Relaxed structures: Cmce KO(110) on P42/mnm NiF2(100)

1 cell of KO(110) on 2 of NiF2(100), with [1-10] along [010]; the film is strained by −3.8% and −4.8% in the plane and +4.5% along its normal. The learned potential PET-MAD placed the film on the substrate, for up to three pairs of terminations. DFT then relaxed up to 6 Å on each side of the interface, with the rest of the substrate held and the rest of the film rigid, and the same atoms of each slab alone.

The interface (32 F, 16 K, 16 Ni and 16 O atoms), relaxed in r2SCAN+rVV10:
80
Lattice="0 4.6184 0 -6.1155 0 0 0 0 51.2" pbc="T T F"
F -3.059 1.661 6.667
F -0.001 1.661 6.667
Ni -4.587 2.248 7.644
Ni -1.53 2.248 7.644
F -3.059 3.317 8.495
F -0.001 3.317 8.495
F -4.588 0.944 9.085
F -1.53 0.944 9.085
Ni -3.059 0.002 9.965
Ni -0.001 0.002 9.965
F -4.588 3.695 10.851
F -1.53 3.695 10.851
F -3.057 1.394 11.36
F 0 1.394 11.36
Ni -4.587 2.309 12.253
Ni -1.529 2.309 12.253
F -3.058 3.22 13.164
F 0 3.22 13.164
F -4.587 0.911 13.651
F -1.529 0.911 13.651
Ni -3.058 0 14.562
Ni 0 0 14.562
F -4.587 3.707 15.473
F -1.529 3.707 15.473
F -3.058 1.398 15.96
F 0 1.398 15.96
Ni -4.587 2.309 16.871
Ni -1.529 2.309 16.871
F -3.058 3.22 17.782
F 0 3.22 17.782
F -4.587 0.911 18.269
F -1.529 0.911 18.269
Ni -3.058 0 19.18
Ni 0 0 19.18
F -1.524 3.648 20.02
F -4.594 3.66 20.035
F -3.069 1.328 20.682
F 0 1.348 20.652
Ni -1.508 2.33 21.504
Ni -4.624 2.354 21.516
F -3.039 3.362 22.193
F -0.039 3.395 22.327
F -4.656 1.083 23.058
F -1.507 1.162 23.149
Ni -3.1 0.041 23.61
Ni -6.079 4.593 24.053
F -4.46 3.501 24.372
F -1.744 3.816 24.645
O -5.962 0.161 26.082
K -0.826 2.353 26.243
O -4.951 0.94 26.839
K -3.768 3.286 26.767
K -0.806 0.161 28.583
O -1.956 2.474 28.633
K -4.027 1.091 29.411
O -2.872 3.404 29.368
O -5.931 0.269 31.102
K -0.974 2.575 31.076
O -5.041 1.165 31.914
K -3.884 3.486 31.928
K -0.836 0.365 33.533
O -1.97 2.675 33.58
K -4.009 1.262 34.438
O -2.872 3.572 34.394
K -0.951 2.766 36.044
O -5.909 0.468 36.064
O -5.041 1.333 36.929
K -3.884 3.655 36.943
K -0.836 0.534 38.548
O -1.97 2.843 38.595
O -2.872 3.74 39.409
K -4.009 1.43 39.453
O -5.927 0.61 41.15
K -0.938 2.914 41.054
O -5.02 1.509 41.949
K -3.857 3.82 41.892
O -1.966 2.987 43.549
K -0.797 0.627 43.6
O -2.882 3.93 44.278
K -3.846 1.615 44.504

The strained slab of Cmce KO(110) alone (16 K and 16 O atoms), relaxed in r2SCAN+rVV10:
32
Lattice="0 4.6184 0 -6.1155 0 0 0 0 32" pbc="T T F"
K -0.806 2.369 6.741
O -5.961 0.049 6.982
O -5.044 1.013 7.684
K -3.868 3.359 7.66
O -1.979 2.485 9.307
K -0.813 0.173 9.359
O -2.883 3.389 10.099
K -4.018 1.082 10.195
K -0.969 2.565 11.787
O -5.93 0.256 11.868
O -5.039 1.156 12.671
K -3.882 3.478 12.685
K -0.834 0.356 14.291
O -1.969 2.666 14.337
K -4.007 1.253 15.196
O -2.87 3.563 15.152
O -5.908 0.459 16.821
K -0.949 2.758 16.802
O -5.039 1.324 17.686
K -3.882 3.646 17.701
K -0.834 0.525 19.306
O -1.969 2.834 19.352
K -4.007 1.421 20.211
O -2.87 3.731 20.167
K -0.936 2.905 21.811
O -5.925 0.601 21.907
K -3.856 3.811 22.65
O -5.019 1.501 22.707
O -1.964 2.978 24.307
K -0.795 0.618 24.358
O -2.88 3.921 25.036
K -3.844 1.606 25.261
